Relaxed crystal structures

K3VO4 (P213), relaxed in r2SCAN:
{"group": "P2_13", "cell": {"a": 8.267}, "sites": [["V", "4a", -0.0138, -0.0138, -0.0138], ["K", "4a", 0.2856, 0.2856, 0.2856], ["K", "4a", 0.5337, 0.5337, 0.5337], ["K", "4a", 0.7617, 0.7617, 0.7617], ["O", "4a", 0.1047, 0.1047, 0.1047], ["O", "12b", 0.786, 0.0403, 0.0046]]}

Rb3VO4 (Pnma), relaxed in r2SCAN:
{"group": "Pnma", "cell": {"a": 11.875, "b": 8.599, "c": 6.414}, "sites": [["Rb", "4c", 0.0675, 0.25, 0.1389], ["Rb", "8d", 0.1465, 0.0086, 0.6993], ["V", "4c", 0.3879, 0.25, 0.7815], ["O", "4c", 0.0024, 0.25, 0.5534], ["O", "4c", 0.2667, 0.25, 0.9281], ["O", "8d", 0.109, 0.5864, 0.1291]]}

LaVO4 (P21/c), relaxed in r2SCAN:
{"group": "P2_1/n", "cell": {"a": 7.057, "b": 7.29, "c": 6.724, "beta": 104.94}, "sites": [["La", "4e", 0.2781, 0.1564, 0.1025], ["V", "4e", 0.3012, 0.1649, 0.6149], ["O", "4e", 0.2459, 0.9984, 0.4274], ["O", "4e", 0.3859, 0.3438, 0.4975], ["O", "4e", 0.4819, 0.1054, 0.8243], ["O", "4e", 0.1183, 0.2202, 0.7273]]}

Sr3V2O8 (R-3m), relaxed in r2SCAN:
{"group": "R-3m", "cell": {"a": 5.609, "c": 20.119}, "sites": [["Sr", "3a", 0, 0, 0], ["Sr", "6c", 0, 0, 0.202], ["V", "6c", 0, 0, 0.4061], ["O", "6c", 0, 0, 0.3219], ["O", "18h", 0.1659, -0.1659, 0.5652]]}

AlVO4 (P3121), relaxed in r2SCAN:
{"group": "P3_121", "cell": {"a": 5.276, "c": 11.576}, "sites": [["Al", "3a", 0.4658, 0, "1/3"], ["V", "3b", 0.4656, 0, "5/6"], ["O", "6c", 0.4167, 0.276, 0.3941], ["O", "6c", 0.4158, 0.2689, 0.8906]]}

Ba2V2O7 (C2/m), relaxed in r2SCANh:
{"group": "C2/m", "cell": {"a": 7.985, "b": 10.126, "c": 5.047, "beta": 99.87}, "sites": [["Ba", "4g", 0, 0.2957, 0], ["V", "4i", 0.2134, 0, 0.4294], ["O", "2c", 0, 0, 0.5], ["O", "4i", 0.3532, 0, 0.7167], ["O", "8j", 0.2417, 0.1362, 0.2517]]}

AcVO4 (P21/c), relaxed in r2SCAN:
{"group": "P2_1/n", "cell": {"a": 7.208, "b": 7.472, "c": 6.871, "beta": 104.44}, "sites": [["Ac", "4e", 0.2786, 0.1581, 0.1025], ["V", "4e", 0.3033, 0.1656, 0.6129], ["O", "4e", 0.2459, 0.0014, 0.4334], ["O", "4e", 0.385, 0.3386, 0.4917], ["O", "4e", 0.4809, 0.1075, 0.8163], ["O", "4e", 0.1234, 0.222, 0.7212]]}

LaVO4 (I41/amd), relaxed in r2SCAN:
{"group": "I4_1/amd", "origin": 2, "cell": {"a": 7.468, "c": 6.543}, "sites": [["La", "4a", 0, 0.75, 0.125], ["V", "4b", 0, 0.25, 0.375], ["O", "16h", 0, 0.0731, 0.2088]]}
